Relaxed structures from a DFT study of an N vacancy near the interface of Si3N4 on the polar faces of GaN

They can include metastable forms and reference structures, such as a clean host or a free molecule. Learned potentials proposed many of the starting structures, and made any amorphous part.

A reaction's end (Ga75H22N145Si50, charge +2), relaxed in r2SCAN:
292
Lattice="11.4786 0 0 -0.4415 11.4701 0 -0.2932 -0.2245 23.9293" pbc="T T T"
Ga 0.65 1.225 0.086
N 10.216 1.152 0.171
N 0.074 6.644 0.524
N 9.193 4.423 0.652
N 7.065 1.97 0.757
N 6.195 5.017 0.776
N 3.142 5.774 0.796
N 2.251 8.807 0.846
N 10.63 9.616 0.789
N 4.364 11.074 0.789
N 3.981 2.69 0.93
N 8.365 7.375 0.926
N 5.336 8.092 0.898
N 1.838 0.297 0.985
N 7.515 10.402 0.976
Ga 8.825 2.518 1.197
Ga 11.093 4.752 1.253
Ga 9.324 10.955 1.296
Ga 6.619 0.254 1.402
Ga 4.834 6.297 1.436
Ga 1.826 6.989 1.35
Ga 10.195 7.81 1.361
Ga 3.505 0.864 1.54
Ga 5.899 3.222 1.51
Ga 2.87 4.142 1.538
Ga 7.925 5.592 1.483
Ga 3.985 9.321 1.519
Ga 0.915 10.053 1.489
Ga 7.07 8.627 1.567
H 0.544 1.637 2.48
N 8.887 2.476 3.217
N 11.07 4.774 3.22
N 1.767 7.053 3.331
N 10.176 7.825 3.31
N 9.311 10.927 3.272
N 6.613 0.182 3.363
N 3.559 0.921 3.446
N 5.748 3.253 3.413
N 2.66 3.977 3.403
N 7.95 5.538 3.387
N 4.88 6.303 3.387
N 3.977 9.345 3.427
N 0.893 10.08 3.413
N 0.474 1.705 3.493
N 7.072 8.603 3.462
Ga 9.303 4.247 3.942
Ga 10.145 1.208 4.009
Ga 7.107 1.963 3.977
Ga 0.883 3.524 4.022
Ga 3.097 5.81 4.024
Ga 0.013 6.556 3.98
Ga 8.421 7.326 4.032
Ga 10.593 9.618 4.004
Ga 7.533 10.416 4.005
Ga 1.795 0.383 4.074
Ga 3.994 2.702 4.074
Ga 6.183 5.035 4.057
Ga 5.304 8.074 4.077
Ga 2.201 8.813 4.057
Ga 4.445 11.127 4.081
N 7.072 1.969 5.928
N 9.281 4.255 5.896
N -0.012 6.554 5.928
N 10.583 9.631 5.944
N 7.515 10.402 5.948
N 1.756 0.429 6.005
N 10.152 1.207 5.953
N 3.962 2.726 5.994
N 0.874 3.498 5.953
N 6.172 5.021 5.975
N 3.079 5.784 5.957
N 8.398 7.331 5.958
N 5.284 8.079 5.996
N 2.187 8.847 5.986
N 4.409 11.142 6.008
Ga 6.624 0.191 6.62
Ga 0.437 1.715 6.644
Ga 8.825 2.482 6.594
Ga 5.739 3.229 6.611
Ga 2.634 4.006 6.631
Ga 11.033 4.772 6.597
Ga 7.95 5.535 6.566
Ga 4.841 6.288 6.624
Ga 1.755 7.059 6.609
Ga 10.159 7.854 6.604
Ga 7.061 8.613 6.588
Ga 3.951 9.352 6.633
Ga 9.27 10.895 6.628
Ga 3.514 0.945 6.658
Ga 0.861 10.121 6.654
N 8.797 2.486 8.535
N 5.707 3.224 8.548
N 11.029 4.777 8.537
N 7.92 5.552 8.494
N 1.749 7.071 8.538
N 10.147 7.89 8.545
N 7.032 8.618 8.521
N 6.587 0.183 8.566
N 3.487 0.957 8.594
N 0.426 1.716 8.602
N 2.615 4.004 8.57
N 4.823 6.276 8.555
N 3.927 9.345 8.559
N 0.853 10.134 8.607
N 9.251 10.898 8.575
Ga 9.241 4.289 9.135
Ga 8.37 7.343 9.123
Ga 10.121 1.216 9.208
Ga 7.03 1.967 9.203
Ga 3.937 2.741 9.238
Ga 6.167 5.005 9.165
Ga 3.045 5.788 9.214
Ga -0.023 6.587 9.15
Ga 5.269 8.071 9.152
Ga 2.168 8.842 9.236
Ga 7.479 10.385 9.203
Ga 4.356 11.127 9.192
Ga 1.744 0.431 9.3
Ga 0.865 3.503 9.257
Ga 10.578 9.666 9.297
N 9.214 4.332 11.05
N 8.357 7.373 11.032
N 10.08 1.235 11.141
N 6.159 4.977 11.108
N -0.048 6.626 11.062
N 5.256 8.036 11.079
N 4.291 11.084 11.119
N 7.007 1.951 11.163
N 3.916 2.752 11.186
N 0.84 3.519 11.243
N 3.018 5.792 11.151
N 2.159 8.821 11.182
N 7.442 10.386 11.161
N 1.738 0.425 11.277
N 10.568 9.737 11.318
Ga 6.489 0.146 11.726
Ga 8.788 2.558 11.7
Ga 10.971 4.86 11.662
Ga 7.886 5.618 11.71
Ga 4.811 6.239 11.708
Ga 10.101 7.893 11.734
Ga 7.006 8.579 11.705
Ga 5.688 3.216 11.793
Ga 1.685 7.041 11.822
Ga 3.942 9.272 11.757
Ga 3.512 0.959 11.869
Ga 0.366 1.704 11.862
Ga 2.612 4.044 11.932
Ga 9.136 10.993 11.878
Ga 0.94 10.096 12.009
H 0.213 1.513 13.397
N 6.073 -0.026 13.548
H 3.811 1.139 13.463
N 8.922 2.951 13.547
N 10.777 5.197 13.586
N 8.067 5.775 13.624
N 4.999 6.086 13.604
N 9.979 7.822 13.627
N 6.959 8.276 13.592
N 1.384 7.126 13.738
N 4.042 8.67 13.74
N 2.929 4.265 13.808
N 8.992 -0.007 13.931
N 5.558 3.135 13.877
N 1.564 9.821 13.947
H -0.033 4.536 14.012
H 6.525 3.378 14.123
Si 9.129 4.571 14.077
Si 8.379 7.417 14.138
H 4.254 9.608 14.119
Si 5.472 7.598 14.188
Si -0.238 6.836 14.257
H 0.414 2.661 14.443
Si 4.533 4.641 14.365
Si 2.364 8.336 14.473
H 9.293 10.969 14.48
Si 5.542 1.314 14.555
Si 6.928 11.17 14.621
Si 8.79 1.713 14.702
N 0.519 3.391 15.153
Si 0.877 10.602 15.231
N 7.211 1.368 15.276
Si 2.14 3.899 15.268
N 1.494 0.809 15.508
N 10.646 10.64 15.632
N 9.169 4.326 15.746
N 8.429 7.856 15.843
N 4.604 0.451 15.908
N 10.056 1.834 15.895
N 3.322 2.734 15.872
N 5.648 7.636 15.902
N 6.548 10.167 15.93
N -0.42 6.786 16.006
N 4.668 4.828 16.105
Si -0.141 0.803 16.236
Si 10.578 3.455 16.165
N 2.764 8.047 16.166
Si 2.978 1.173 16.305
H 9.012 5.123 16.348
N 1.912 5.251 16.396
Si 6.993 8.574 16.423
Si 9.768 7.583 16.87
Si 4.331 7.925 16.894
N 1.252 10.037 16.882
Si 5.214 10.856 16.902
Si 4.485 3.341 16.995
H 6.347 2.044 17.06
Si 0.461 5.754 17.143
Si 3.399 5.389 17.205
Si -0.405 10.194 17.255
N 4.206 9.571 17.544
N 11.036 4.211 17.609
Si 2.468 9.174 17.592
N 5.64 2.359 17.733
H 6.744 6.069 17.833
N 10.265 8.914 17.904
N -0.198 0.312 17.959
N 2.543 1.347 17.971
N 9.347 6.443 18.07
N 4.001 6.701 18.101
N 7.018 8.742 18.138
N 6.779 0.114 18.165
N 3.439 3.998 18.224
H 1.929 0.629 18.33
H 8.694 2.181 18.426
N 0.555 6.751 18.586
Si 7.872 6.027 18.775
Si 7.29 10.34 18.84
N 9.529 2.215 19.009
Si 2.605 2.735 18.971
Si 9.985 3.899 19.013
Si 5.872 1.271 19.143
Si 10.233 0.684 19.293
N 8.288 4.455 19.314
N 2.046 8.878 19.339
Si 10.509 6.519 19.353
N 8.891 10.656 19.425
Si 10.041 9.303 19.59
Si 6.418 8.122 19.699
Si 4.197 6.293 19.815
Si 1.546 7.291 19.93
N 4.884 -0.024 19.97
N 1.236 3.032 20.042
N 10.852 4.98 20.063
N 3.701 2.354 20.222
N 5.358 4.939 20.171
N 7.44 6.884 20.244
N 2.493 5.87 20.281
N 9.847 7.787 20.293
N 4.812 7.927 20.274
N 6.536 9.758 20.277
N 6.338 2.505 20.365
Si 7.053 4.083 20.405
N 2.03 0.361 20.623
Si 1.048 4.678 20.599
N -0.114 9.916 20.561
Si 1.625 10.088 20.585
Si 4.855 3.402 20.724
Si 3.676 0.775 20.821
Si 4.693 9.738 20.771
N 10.796 0.946 20.997
H -0.503 10.729 21.047
Si 0.92 1.615 21.054
Si 8.641 7.424 21.448
H 0.094 8.258 21.498
N 0.656 7.407 21.553
N 3.052 9.898 21.682
Si 7.156 10.11 21.862
N 8.164 0.338 21.997
N 7.298 4.403 22.139
H 7.334 0.901 22.195
Si 9.59 1.3 22.282
N 0.696 4.843 22.306
N 8.156 8.812 22.292
N 9.87 3.083 22.378
N 4.613 3.679 22.438
N 9.501 6.095 22.374
N 5.455 10.105 22.382
N 4.054 0.913 22.512
H 5.412 6.208 22.609
Si -0.196 6.289 22.638
N 1.099 2.153 22.708
Si 8.872 4.477 22.803
Si 0.035 3.469 23.025
Si 5.816 4.836 22.954
Si 4.007 10.759 22.966
Si 3.936 2.388 23.209
H 10.308 9.362 23.695
H 8.023 7.282 23.843
H 5.075 7.931 23.807
H 1.984 8.617 23.752
H 7.192 9.984 23.914

A reaction's end (Ga75H22N145Si50, charge +2), relaxed in r2SCAN:
292
Lattice="11.4786 0 0 -0.4415 11.4701 0 -0.2932 -0.2245 23.9293" pbc="T T T"
H 7.23 10.284 0.007
N 10.18 1.24 0.428
N 0.042 6.634 0.534
H 0.56 3.739 0.624
N 9.182 4.407 0.665
N 1.738 0.373 0.786
N 7.022 1.95 0.766
N 3.851 2.694 0.842
N 6.133 4.979 0.753
N 3.078 5.781 0.805
N 2.195 8.823 0.806
N 10.552 9.637 0.758
N 4.311 11.091 0.779
N 8.307 7.357 0.911
N 5.277 8.089 0.869
N 7.413 10.397 0.994
Ga 8.75 2.494 1.26
Ga 10.12 7.865 1.349
Ga 9.211 10.935 1.311
Ga 6.535 0.267 1.442
Ga 0.359 1.383 1.402
Ga 5.754 3.16 1.4
Ga 10.848 5.014 1.404
Ga 4.79 6.295 1.401
Ga 1.796 7.018 1.37
Ga 0.872 10.117 1.373
Ga 3.399 0.878 1.469
Ga 7.832 5.573 1.454
Ga 3.933 9.339 1.487
Ga 2.909 4.152 1.578
Ga 7.003 8.613 1.557
N 0.374 1.729 3.289
N 8.809 2.498 3.255
N 10.997 4.812 3.275
N 1.711 7.079 3.336
N 10.119 7.837 3.297
N 0.828 10.113 3.338
N 9.234 10.931 3.279
N 6.545 0.194 3.388
N 3.484 0.938 3.402
N 5.666 3.254 3.352
N 2.597 3.999 3.416
N 7.889 5.544 3.365
N 4.822 6.312 3.363
N 3.921 9.357 3.4
N 7.013 8.607 3.453
Ga 1.711 0.425 4.01
Ga 10.088 1.227 3.996
Ga 7.022 1.986 3.97
Ga 0.818 3.498 3.98
Ga 9.215 4.257 3.977
Ga 6.113 5.025 4.022
Ga 3.043 5.831 4.026
Ga -0.033 6.603 4.013
Ga 8.359 7.331 4.022
Ga 2.139 8.857 4.026
Ga 10.544 9.639 3.98
Ga 7.462 10.421 4.011
Ga 3.936 2.702 4.058
Ga 5.242 8.081 4.062
Ga 4.363 11.143 4.062
N 10.107 1.219 5.938
N 7.018 1.984 5.924
N 0.82 3.501 5.917
N 9.231 4.27 5.911
N -0.055 6.572 5.942
N 8.353 7.339 5.948
N 10.539 9.641 5.924
N 7.464 10.411 5.949
N 1.696 0.451 5.954
N 3.914 2.736 5.98
N 6.124 5.028 5.95
N 3.033 5.801 5.954
N 5.236 8.089 5.983
N 2.138 8.869 5.96
N 4.353 11.153 5.993
Ga 6.57 0.203 6.608
Ga 3.458 0.955 6.636
Ga 0.389 1.727 6.63
Ga 8.774 2.488 6.588
Ga 5.688 3.241 6.606
Ga 2.585 4.015 6.609
Ga 10.992 4.781 6.59
Ga 7.895 5.549 6.566
Ga 4.801 6.297 6.615
Ga 1.718 7.083 6.606
Ga 10.111 7.871 6.603
Ga 7.013 8.621 6.583
Ga 3.904 9.364 6.62
Ga 0.816 10.141 6.632
Ga 9.225 10.904 6.614
N 8.767 2.493 8.528
N 5.674 3.234 8.542
N 11.002 4.785 8.529
N 7.888 5.56 8.492
N 4.796 6.284 8.547
N 1.723 7.085 8.533
N 10.117 7.9 8.541
N 7.003 8.624 8.516
N 3.898 9.352 8.548
N 6.554 0.191 8.557
N 3.452 0.963 8.575
N 0.396 1.726 8.587
N 2.582 4.013 8.552
N 0.823 10.145 8.588
N 9.222 10.906 8.563
Ga 9.213 4.297 9.131
Ga -0.049 6.596 9.144
Ga 8.341 7.35 9.124
Ga 5.241 8.08 9.149
Ga 10.093 1.224 9.2
Ga 7.001 1.975 9.195
Ga 3.904 2.747 9.225
Ga 6.138 5.013 9.166
Ga 3.02 5.796 9.206
Ga 2.141 8.856 9.231
Ga 7.451 10.394 9.194
Ga 4.325 11.136 9.184
Ga 1.713 0.439 9.291
Ga 0.839 3.51 9.25
Ga 10.552 9.676 9.29
N 9.203 4.338 11.048
N 8.348 7.375 11.033
N 10.068 1.241 11.133
N 6.146 4.982 11.109
N 3.009 5.798 11.144
N -0.056 6.631 11.056
N 5.249 8.044 11.077
N 4.28 11.091 11.113
N 6.998 1.959 11.155
N 3.9 2.755 11.172
N 0.831 3.525 11.237
N 2.149 8.83 11.179
N 7.433 10.393 11.154
N 1.72 0.426 11.264
N 10.557 9.741 11.312
Ga 6.479 0.153 11.718
Ga 8.778 2.563 11.701
Ga 10.964 4.865 11.658
Ga 7.875 5.622 11.717
Ga 4.801 6.248 11.709
Ga 10.095 7.896 11.733
Ga 7.001 8.585 11.705
Ga 5.673 3.215 11.781
Ga 1.679 7.047 11.819
Ga 3.936 9.28 11.756
Ga 3.493 0.962 11.868
Ga 0.354 1.709 11.857
Ga 2.607 4.049 11.928
Ga 9.129 10.999 11.872
Ga 0.932 10.101 12.011
H 3.761 1.119 13.447
H 0.211 1.518 13.393
N 6.099 -0.011 13.547
N 8.945 2.949 13.551
N 10.794 5.198 13.587
N 8.082 5.775 13.631
N 5.013 6.097 13.603
N 9.998 7.821 13.629
N 6.982 8.281 13.594
N 1.403 7.123 13.74
N 4.059 8.678 13.744
N 2.95 4.269 13.802
N 9.024 -0.01 13.93
N 5.578 3.13 13.867
H -0.014 4.535 14.006
N 1.567 9.813 13.955
H 6.55 3.38 14.092
Si 9.148 4.571 14.082
Si 8.4 7.418 14.146
H 4.265 9.616 14.124
Si 5.494 7.605 14.194
Si -0.218 6.836 14.262
Si 4.556 4.644 14.358
H 0.441 2.66 14.453
Si 2.383 8.334 14.478
H 9.321 10.962 14.479
Si 5.596 1.323 14.572
Si 6.958 11.167 14.615
Si 8.83 1.711 14.71
N 0.547 3.395 15.158
Si 0.893 10.597 15.246
N 7.251 1.366 15.28
Si 2.171 3.899 15.268
N 1.518 0.804 15.507
N 10.666 10.642 15.672
N 9.201 4.328 15.751
N 4.651 0.453 15.906
N 10.088 1.833 15.914
N 3.361 2.734 15.858
N 5.69 7.641 15.908
N 8.466 7.856 15.854
N 6.586 10.168 15.928
N -0.388 6.788 16.015
N 4.707 4.827 16.094
Si 10.608 3.457 16.174
N 2.801 8.041 16.172
Si -0.107 0.804 16.27
Si 3.016 1.17 16.282
H 9.038 5.121 16.357
N 1.95 5.25 16.401
Si 7.034 8.582 16.436
Si 9.802 7.584 16.89
Si 4.372 7.924 16.899
N 1.285 10.03 16.894
Si 5.265 10.858 16.91
Si 4.533 3.336 16.985
H 6.41 2.05 17.062
Si 0.498 5.751 17.146
Si 3.444 5.387 17.202
Si -0.367 10.194 17.289
N 4.247 9.572 17.539
N 11.07 4.206 17.619
Si 2.51 9.17 17.593
N 5.692 2.355 17.726
H 6.796 6.042 17.838
N 2.588 1.341 17.939
N 10.3 8.913 17.939
N -0.149 0.312 18
N 9.389 6.435 18.086
N 4.056 6.694 18.106
N 6.852 0.114 18.173
N 3.492 3.997 18.211
N 7.082 8.759 18.153
H 2.019 0.607 18.332
H 8.748 2.139 18.624
N 0.598 6.744 18.592
Si 7.918 5.994 18.787
Si 2.659 2.725 18.937
Si 7.367 10.353 18.873
Si 10.053 3.887 19.045
Si 5.921 1.266 19.145
N 9.63 2.205 19.129
N 8.346 4.429 19.339
N 2.101 8.856 19.338
Si 10.349 0.679 19.394
Si 10.556 6.513 19.365
N 8.97 10.668 19.509
Si 10.105 9.295 19.636
Si 6.488 8.124 19.71
Si 4.267 6.281 19.821
Si 1.599 7.277 19.929
N 4.968 -0.057 19.961
N 1.287 3.025 19.993
N 10.919 4.979 20.084
N 3.768 2.312 20.16
N 5.415 4.905 20.185
N 7.486 6.861 20.247
N 2.551 5.862 20.279
N 9.894 7.771 20.32
N 4.883 7.924 20.279
N 6.628 9.753 20.315
N 6.377 2.475 20.373
Si 7.093 4.04 20.418
N 2.126 0.322 20.535
Si 1.129 4.671 20.585
N -0.037 9.886 20.603
Si 1.707 10.063 20.586
Si 3.763 0.744 20.8
Si 4.877 3.368 20.754
Si 4.771 9.737 20.797
N 10.97 0.938 21.135
Si 1.11 1.591 21.062
H -0.402 10.688 21.127
Si 8.675 7.386 21.455
H 0.161 8.253 21.52
N 0.699 7.385 21.57
N 3.129 9.878 21.682
Si 7.245 10.09 21.909
N 8.351 0.284 22.162
N 7.341 4.309 22.167
N 0.763 4.851 22.323
N 8.195 8.749 22.331
N 4.495 3.645 22.422
N 9.533 6.038 22.366
N 5.522 10.152 22.407
H 7.554 0.823 22.525
N 4.043 0.942 22.488
Si 9.792 1.239 22.458
N 10.084 3.037 22.509
N 1.599 2.303 22.607
H 5.473 6.139 22.574
Si -0.18 6.263 22.617
Si 8.933 4.425 22.812
Si 0.29 3.374 22.923
Si 5.769 4.736 22.924
Si 3.416 2.416 23.043
Si 4.04 10.826 22.952
H 1.96 8.598 23.712
H 10.177 9.389 23.665
H 7.957 7.302 23.83
H 5.026 7.928 23.779

A reaction's end (Ga75H22N145Si50, charge +2), relaxed in r2SCAN:
292
Lattice="11.4786 0 0 -0.4415 11.4701 0 -0.2932 -0.2245 23.9293" pbc="T T T"
H 7.221 10.296 0.005
N 10.166 1.235 0.427
N 0.038 6.622 0.53
N 9.203 4.393 0.672
N 1.71 0.399 0.791
N 6.991 1.96 0.769
N 3.817 2.716 0.837
N 6.139 4.976 0.756
N 3.055 5.778 0.806
N 2.183 8.847 0.798
N 10.539 9.617 0.759
N 4.302 11.093 0.775
N 8.297 7.348 0.905
N 5.262 8.079 0.863
N 7.407 10.399 0.992
Ga 8.732 2.496 1.248
Ga 11.029 4.802 1.324
Ga 10.117 7.823 1.342
Ga 9.215 10.936 1.306
Ga 6.528 0.271 1.441
Ga 0.364 1.497 1.374
Ga 5.714 3.166 1.408
Ga 4.842 6.281 1.422
Ga 1.721 7.081 1.385
Ga 0.84 10.149 1.368
Ga 3.381 0.878 1.456
Ga 2.632 4.042 1.509
Ga 7.873 5.554 1.455
Ga 7.005 8.613 1.547
Ga 3.926 9.346 1.483
N 8.796 2.491 3.248
N 0.364 1.73 3.294
N 10.996 4.794 3.255
N 4.795 6.3 3.344
N 1.71 7.068 3.315
N 10.112 7.828 3.292
N 0.818 10.108 3.332
N 9.224 10.923 3.276
N 6.534 0.19 3.386
N 3.471 0.94 3.39
N 5.652 3.252 3.353
N 2.569 4.012 3.381
N 7.878 5.539 3.364
N 7.001 8.598 3.443
N 3.91 9.354 3.393
Ga 1.694 0.426 3.998
Ga 10.079 1.221 3.986
Ga 7.014 1.983 3.965
Ga 3.916 2.711 4.034
Ga 0.794 3.495 3.997
Ga 9.22 4.253 3.955
Ga 6.109 5.016 4.017
Ga 3.027 5.813 4.023
Ga -0.054 6.574 3.987
Ga 8.353 7.325 4.015
Ga 2.128 8.859 4.02
Ga 10.532 9.63 3.972
Ga 7.454 10.416 4.004
Ga 5.231 8.081 4.053
Ga 4.351 11.147 4.056
N 1.687 0.445 5.946
N 10.097 1.213 5.933
N 7.008 1.98 5.919
N 0.814 3.496 5.928
N 9.224 4.266 5.899
N 6.113 5.027 5.943
N 3.023 5.794 5.945
N -0.061 6.564 5.924
N 8.345 7.335 5.943
N 10.531 9.635 5.918
N 7.454 10.405 5.944
N 3.899 2.736 5.962
N 5.226 8.082 5.972
N 2.129 8.861 5.951
N 4.342 11.15 5.986
Ga 6.561 0.199 6.602
Ga 3.447 0.954 6.626
Ga 0.378 1.718 6.627
Ga 8.766 2.485 6.58
Ga 5.676 3.237 6.595
Ga 2.576 4.009 6.612
Ga 10.981 4.777 6.587
Ga 7.89 5.542 6.556
Ga 4.791 6.292 6.611
Ga 1.706 7.077 6.598
Ga 10.106 7.864 6.593
Ga 7.005 8.615 6.577
Ga 3.895 9.36 6.613
Ga 0.806 10.137 6.624
Ga 9.216 10.899 6.608
N 8.76 2.489 8.523
N 5.665 3.23 8.534
N 10.994 4.781 8.526
N 7.88 5.555 8.485
N 4.788 6.28 8.542
N 1.715 7.079 8.526
N 10.111 7.894 8.534
N 6.995 8.619 8.51
N 3.891 9.348 8.541
N 6.547 0.187 8.552
N 3.444 0.96 8.568
N 0.388 1.72 8.585
N 2.576 4.01 8.552
N 0.817 10.14 8.581
N 9.215 10.901 8.558
Ga 9.206 4.293 9.127
Ga -0.056 6.592 9.141
Ga 8.335 7.345 9.118
Ga 5.234 8.076 9.145
Ga 10.084 1.219 9.196
Ga 6.994 1.972 9.189
Ga 3.898 2.742 9.223
Ga 0.831 3.506 9.246
Ga 6.13 5.009 9.161
Ga 3.012 5.792 9.204
Ga 2.133 8.851 9.226
Ga 7.443 10.389 9.189
Ga 4.318 11.133 9.178
Ga 1.706 0.434 9.286
Ga 10.544 9.671 9.284
N 9.198 4.334 11.045
N 8.343 7.371 11.029
N 10.062 1.237 11.13
N 6.141 4.979 11.105
N 3.003 5.795 11.143
N -0.061 6.628 11.054
N 5.244 8.04 11.074
N 4.275 11.087 11.108
N 6.992 1.956 11.151
N 3.894 2.751 11.17
N 0.826 3.521 11.234
N 2.144 8.826 11.175
N 7.427 10.389 11.151
N 1.714 0.422 11.259
N 10.551 9.736 11.308
Ga 6.473 0.15 11.716
Ga 8.773 2.559 11.7
Ga 10.958 4.862 11.657
Ga 7.871 5.618 11.716
Ga 4.796 6.245 11.707
Ga 10.09 7.891 11.732
Ga 6.997 8.581 11.703
Ga 5.667 3.212 11.778
Ga 1.674 7.044 11.818
Ga 3.93 9.276 11.753
Ga 3.486 0.957 11.866
Ga 0.349 1.705 11.853
Ga 2.602 4.045 11.928
Ga 9.124 10.995 11.868
Ga 0.926 10.098 12.008
H 3.749 1.112 13.444
H 0.208 1.517 13.39
N 6.096 -0.011 13.547
N 8.943 2.946 13.55
N 10.792 5.195 13.587
N 8.08 5.771 13.63
N 5.009 6.094 13.602
N 9.995 7.816 13.629
N 6.98 8.277 13.593
N 1.401 7.121 13.739
N 4.056 8.675 13.742
N 2.946 4.265 13.802
N 9.021 -0.012 13.93
N 5.574 3.128 13.867
H -0.016 4.531 14.006
N 1.563 9.812 13.955
H 6.546 3.378 14.089
Si 9.147 4.568 14.082
Si 8.398 7.414 14.146
H 4.262 9.614 14.121
Si 5.492 7.603 14.194
Si -0.22 6.832 14.263
Si 4.553 4.641 14.358
H 0.437 2.658 14.459
Si 2.38 8.332 14.478
H 9.319 10.959 14.478
Si 5.596 1.322 14.575
Si 6.956 11.164 14.615
Si 8.829 1.708 14.711
N 0.544 3.394 15.163
Si 0.891 10.596 15.247
N 7.25 1.364 15.281
Si 2.169 3.897 15.27
N 1.516 0.803 15.511
N 10.664 10.64 15.675
N 9.2 4.327 15.752
N 4.649 0.453 15.909
N 10.085 1.832 15.917
N 3.36 2.733 15.862
N 5.689 7.639 15.908
N 8.465 7.851 15.857
N 6.585 10.167 15.929
N -0.388 6.785 16.018
N 4.705 4.825 16.095
Si 10.605 3.456 16.18
N 2.8 8.04 16.172
Si -0.11 0.802 16.274
Si 3.014 1.17 16.287
H 9.034 5.119 16.357
N 1.949 5.248 16.402
Si 7.034 8.579 16.438
Si 9.802 7.58 16.894
Si 4.37 7.923 16.9
N 1.285 10.028 16.895
Si 5.265 10.857 16.912
Si 4.531 3.335 16.988
H 6.409 2.051 17.065
Si 3.443 5.387 17.203
Si 0.498 5.748 17.151
Si -0.368 10.192 17.292
N 4.247 9.571 17.54
N 11.068 4.205 17.627
Si 2.509 9.169 17.596
N 5.691 2.356 17.731
H 6.802 6.038 17.842
N 2.585 1.343 17.945
N 10.302 8.909 17.943
N -0.15 0.31 18.004
N 9.395 6.432 18.094
N 4.054 6.693 18.107
N 6.853 0.114 18.175
N 3.49 3.999 18.215
N 7.084 8.759 18.154
H 2.01 0.612 18.336
H 8.763 2.135 18.611
N 0.606 6.737 18.599
Si 7.923 5.991 18.793
Si 2.655 2.728 18.943
Si 7.37 10.353 18.875
Si 5.922 1.265 19.147
N 9.633 2.201 19.137
Si 10.06 3.883 19.058
N 8.351 4.426 19.346
N 2.1 8.858 19.342
Si 10.354 0.676 19.405
Si 10.562 6.51 19.372
N 8.973 10.665 19.513
Si 10.108 9.293 19.64
Si 6.493 8.124 19.713
Si 4.271 6.283 19.821
Si 1.604 7.276 19.936
N 4.966 -0.056 19.96
N 1.285 3.027 19.999
N 10.923 4.977 20.102
N 3.765 2.318 20.166
N 5.421 4.908 20.191
N 2.561 5.865 20.301
N 7.49 6.861 20.251
N 9.901 7.768 20.326
N 4.887 7.923 20.28
N 6.629 9.755 20.316
N 6.373 2.475 20.379
Si 7.099 4.035 20.424
N 2.123 0.33 20.55
Si 1.125 4.661 20.609
N -0.036 9.887 20.608
Si 1.706 10.069 20.589
Si 3.762 0.748 20.8
Si 4.875 3.374 20.756
Si 4.773 9.738 20.796
N 10.971 0.938 21.142
Si 1.105 1.607 21.081
H -0.402 10.69 21.131
Si 8.681 7.383 21.459
H 0.17 8.253 21.529
N 0.706 7.384 21.579
N 3.13 9.877 21.684
Si 7.252 10.093 21.908
N 8.352 0.288 22.159
N 7.354 4.299 22.174
N 8.198 8.749 22.329
N 4.482 3.66 22.43
N 0.794 4.856 22.355
N 9.536 6.034 22.37
N 5.525 10.148 22.408
H 7.552 0.827 22.511
N 4.06 0.944 22.486
Si 9.796 1.248 22.467
N 10.114 3.041 22.518
N 1.617 2.319 22.614
H 5.48 6.127 22.58
Si -0.182 6.262 22.625
Si 8.952 4.412 22.827
Si 5.79 4.723 22.925
Si 4.044 10.825 22.949
Si 3.41 2.404 23.038
Si 0.318 3.393 23.066
H 2.723 5.501 23.713
H 1.94 8.628 23.704
H 10.161 9.372 23.667
H 7.952 7.286 23.824
H 5.022 7.923 23.773
